Relaxed structures: Pm-3m ErMg(100) on P63/mmc Ru(10-10)

5 cells of ErMg(100) on 6 of Ru(10-10), with [02-1] along [1-210]; the film is strained by +1.8% and −3.4% in the plane and +1.3% along its normal. The learned potential PET-MAD placed the film on the substrate, for up to three pairs of terminations. DFT then relaxed up to 6 Å on each side of the interface, with the rest of the substrate held and the rest of the film rigid, and the same atoms of each slab alone.

The interface (20 Er, 20 Mg and 60 Ru atoms), relaxed in r2SCAN+rVV10:
100
Lattice="8.0975 0 0 0 8.5338 0 0 0 40.32" pbc="T T F"
Ru 0.001 3.196 7.319
Ru 2.7 3.196 7.319
Ru 5.399 3.196 7.319
Ru 0.001 7.463 7.319
Ru 2.7 7.463 7.319
Ru 5.399 7.463 7.319
Ru 1.352 1.063 7.98
Ru 4.051 1.063 7.98
Ru 6.75 1.063 7.98
Ru 1.352 5.33 7.98
Ru 4.051 5.33 7.98
Ru 6.75 5.33 7.98
Ru 1.349 3.199 9.504
Ru 4.048 3.199 9.504
Ru 6.747 3.199 9.504
Ru 1.349 7.466 9.504
Ru 4.048 7.466 9.504
Ru 6.747 7.466 9.504
Ru 0 1.065 10.274
Ru 2.699 1.065 10.274
Ru 5.398 1.065 10.274
Ru 0 5.332 10.274
Ru 2.699 5.332 10.274
Ru 5.398 5.332 10.274
Ru 2.698 3.2 11.858
Ru 5.397 3.2 11.858
Ru 8.097 3.2 11.858
Ru 2.698 7.466 11.858
Ru 5.397 7.466 11.858
Ru 8.097 7.466 11.858
Ru 1.349 1.066 12.61
Ru 4.045 1.065 12.63
Ru 6.751 1.067 12.63
Ru 1.349 5.333 12.634
Ru 4.049 5.341 12.622
Ru 6.747 5.325 12.622
Ru 1.349 3.194 14.174
Ru 4.054 3.219 14.184
Ru 6.743 3.189 14.213
Ru 6.741 7.448 14.184
Ru 1.35 7.472 14.175
Ru 4.053 7.477 14.213
Ru 5.398 1.067 14.92
Ru 0 5.324 14.948
Ru 2.698 5.343 14.949
Ru 2.696 1.05 14.956
Ru 0.002 1.083 14.957
Ru 5.398 5.334 14.964
Ru 2.692 3.201 16.416
Ru 0.007 7.466 16.416
Ru 0.042 3.195 16.517
Ru 5.401 3.245 16.542
Ru 5.396 7.423 16.543
Ru 2.657 7.473 16.517
Ru 6.709 0.931 17.184
Ru 4.086 1.201 17.181
Ru 1.349 5.333 17.262
Ru 6.794 5.269 17.29
Ru 4.003 5.399 17.291
Ru 1.351 1.067 17.383
Er 2.466 3.35 19.027
Er 0.247 7.324 19.028
Er 7.069 2.452 19.159
Er 3.737 8.237 19.168
Er 5.404 5.347 19.533
Mg 1.351 1.077 21.14
Mg 8.059 4.615 21.241
Mg 2.748 6.063 21.24
Mg 4.58 2.565 21.319
Mg 6.235 8.13 21.314
Er 5.405 5.346 23.069
Er 3.741 0.133 23.18
Er 7.067 2.02 23.187
Er 2.211 3.579 23.214
Er 0.501 7.106 23.213
Mg 1.356 1.077 25.028
Mg 4.595 2.784 25.028
Mg 7.834 4.49 25.028
Mg 2.975 6.197 25.028
Mg 6.215 7.904 25.028
Er 3.785 0.223 26.927
Er 7.024 1.93 26.927
Er 2.166 3.637 26.927
Er 5.405 5.344 26.927
Er 0.546 7.05 26.927
Mg 1.359 1.077 28.856
Mg 4.598 2.783 28.856
Mg 7.837 4.49 28.856
Mg 2.978 6.197 28.856
Mg 6.217 7.904 28.856
Er 3.786 0.222 30.822
Er 7.025 1.929 30.822
Er 2.166 3.635 30.822
Er 5.405 5.342 30.822
Er 0.547 7.049 30.822
Mg 1.358 1.074 32.83
Mg 4.597 2.781 32.83
Mg 7.836 4.488 32.83
Mg 2.978 6.195 32.83
Mg 6.217 7.902 32.83

The strained slab of Pm-3m ErMg(100) alone (20 Er and 20 Mg atoms), relaxed in r2SCAN+rVV10:
40
Lattice="8.0975 0 0 0 8.5338 0 0 0 26.88" pbc="T T F"
Er 3.792 0.228 6.934
Er 7.031 1.935 6.934
Er 2.173 3.642 6.934
Er 5.412 5.349 6.934
Er 0.553 7.055 6.934
Mg 1.363 1.082 8.719
Mg 4.602 2.788 8.719
Mg 7.841 4.495 8.719
Mg 2.982 6.202 8.719
Mg 6.221 7.909 8.719
Er 3.792 0.228 10.559
Er 7.031 1.935 10.559
Er 2.173 3.642 10.559
Er 5.412 5.349 10.559
Er 0.553 7.055 10.559
Mg 1.363 1.081 12.441
Mg 4.602 2.788 12.441
Mg 7.841 4.495 12.441
Mg 2.982 6.202 12.441
Mg 6.221 7.909 12.441
Er 3.792 0.228 14.339
Er 7.031 1.935 14.339
Er 2.173 3.642 14.339
Er 5.412 5.348 14.339
Er 0.553 7.055 14.339
Mg 1.365 1.081 16.268
Mg 4.604 2.788 16.268
Mg 7.843 4.495 16.268
Mg 2.985 6.202 16.268
Mg 6.224 7.908 16.268
Er 3.793 0.227 18.234
Er 7.032 1.933 18.234
Er 2.173 3.64 18.234
Er 5.412 5.347 18.234
Er 0.554 7.054 18.234
Mg 1.365 1.079 20.242
Mg 4.604 2.786 20.242
Mg 7.843 4.493 20.242
Mg 2.985 6.2 20.242
Mg 6.224 7.906 20.242

The interface (20 Er, 20 Mg and 60 Ru atoms), relaxed in r2SCAN+rVV10:
100
Lattice="8.0975 0 0 0 8.5338 0 0 0 38.4" pbc="T T F"
Ru 0.001 3.196 6.74
Ru 2.7 3.196 6.74
Ru 5.399 3.196 6.74
Ru 0.001 7.463 6.74
Ru 2.7 7.463 6.74
Ru 5.399 7.463 6.74
Ru 1.352 1.063 7.401
Ru 4.051 1.063 7.401
Ru 6.75 1.063 7.401
Ru 1.352 5.33 7.401
Ru 4.051 5.33 7.401
Ru 6.75 5.33 7.401
Ru 1.349 3.199 8.925
Ru 4.048 3.199 8.925
Ru 6.747 3.199 8.925
Ru 1.349 7.466 8.925
Ru 4.048 7.466 8.925
Ru 6.747 7.466 8.925
Ru 0 1.065 9.695
Ru 2.699 1.065 9.695
Ru 5.398 1.065 9.695
Ru 0 5.332 9.695
Ru 2.699 5.332 9.695
Ru 5.398 5.332 9.695
Ru 2.698 3.2 11.279
Ru 5.397 3.2 11.279
Ru 8.097 3.2 11.279
Ru 2.698 7.466 11.279
Ru 5.397 7.466 11.279
Ru 8.097 7.466 11.279
Ru 1.347 1.064 12.039
Ru 4.051 1.066 12.043
Ru 6.751 1.067 12.042
Ru 4.051 5.321 12.049
Ru 1.346 5.326 12.054
Ru 6.745 5.331 12.058
Ru 1.34 3.192 13.618
Ru 4.052 3.181 13.619
Ru 6.752 3.206 13.627
Ru 4.046 7.443 13.595
Ru 1.338 7.454 13.604
Ru 6.75 7.481 13.629
Ru 0.004 1.06 14.413
Ru 2.691 1.076 14.364
Ru 5.412 1.065 14.389
Ru 2.696 5.314 14.37
Ru 5.384 5.321 14.371
Ru 8.088 5.332 14.397
Ru 2.684 7.431 15.788
Ru 0.018 3.191 15.907
Ru 2.695 3.203 15.943
Ru 5.406 3.201 15.883
Ru 5.386 7.44 15.866
Ru 0.014 7.488 15.947
Ru 4.021 0.929 16.564
Ru 1.433 1.051 16.699
Ru 6.743 1.101 16.737
Ru 1.292 5.307 16.694
Ru 6.699 5.449 16.683
Ru 4.004 5.252 16.833
Mg 4.269 2.706 18.263
Mg 6.888 3.467 18.259
Mg 2.528 7.14 18.278
Mg 5.321 8.162 18.481
Mg 0.203 0.945 18.947
Er 1.67 3.765 18.891
Er 7.806 6.515 18.974
Er 4.665 5.344 19.667
Er 2.97 0.632 20.372
Er 5.993 1.896 20.644
Mg 2.085 6.266 21.672
Mg 7.096 4.646 21.794
Mg 5.5 7.652 21.764
Mg 3.556 3.229 21.914
Mg 0.517 1.264 22.036
Er 2.94 0.371 23.909
Er 6.179 2.078 23.909
Er 1.321 3.785 23.909
Er 4.56 5.492 23.909
Er 7.799 7.199 23.909
Mg 0.511 1.225 25.807
Mg 3.75 2.932 25.807
Mg 6.989 4.638 25.807
Mg 2.13 6.345 25.807
Mg 5.369 8.052 25.807
Er 2.936 0.371 27.761
Er 6.175 2.078 27.761
Er 1.317 3.785 27.761
Er 4.555 5.492 27.761
Er 7.794 7.198 27.761
Mg 0.512 1.228 29.711
Mg 3.751 2.934 29.711
Mg 6.99 4.641 29.711
Mg 2.132 6.348 29.711
Mg 5.371 8.055 29.711
Er 2.941 0.37 31.607
Er 6.18 2.077 31.607
Er 1.321 3.784 31.607
Er 4.56 5.49 31.607
Er 7.799 7.197 31.607

The strained slab of Pm-3m ErMg(100) alone (20 Er and 20 Mg atoms), relaxed in r2SCAN+rVV10:
40
Lattice="8.0975 0 0 0 8.5338 0 0 0 26.88" pbc="T T F"
Mg 0.504 1.124 6.696
Mg 3.743 2.831 6.696
Mg 6.982 4.538 6.696
Mg 2.123 6.245 6.696
Mg 5.362 7.951 6.696
Er 2.933 0.271 8.718
Er 6.172 1.978 8.718
Er 1.313 3.685 8.718
Er 4.552 5.391 8.718
Er 7.791 7.098 8.718
Mg 0.503 1.125 10.648
Mg 3.742 2.832 10.648
Mg 6.981 4.538 10.648
Mg 2.123 6.245 10.648
Mg 5.362 7.952 10.648
Er 2.932 0.272 12.542
Er 6.171 1.978 12.542
Er 1.312 3.685 12.542
Er 4.552 5.392 12.542
Er 7.79 7.099 12.542
Mg 0.503 1.125 14.441
Mg 3.742 2.832 14.441
Mg 6.981 4.539 14.441
Mg 2.122 6.245 14.441
Mg 5.361 7.952 14.441
Er 2.928 0.271 16.395
Er 6.167 1.978 16.395
Er 1.308 3.685 16.395
Er 4.547 5.392 16.395
Er 7.786 7.098 16.395
Mg 0.504 1.128 18.345
Mg 3.743 2.834 18.345
Mg 6.982 4.541 18.345
Mg 2.124 6.248 18.345
Mg 5.363 7.955 18.345
Er 2.933 0.27 20.241
Er 6.172 1.977 20.241
Er 1.313 3.684 20.241
Er 4.552 5.391 20.241
Er 7.791 7.097 20.241
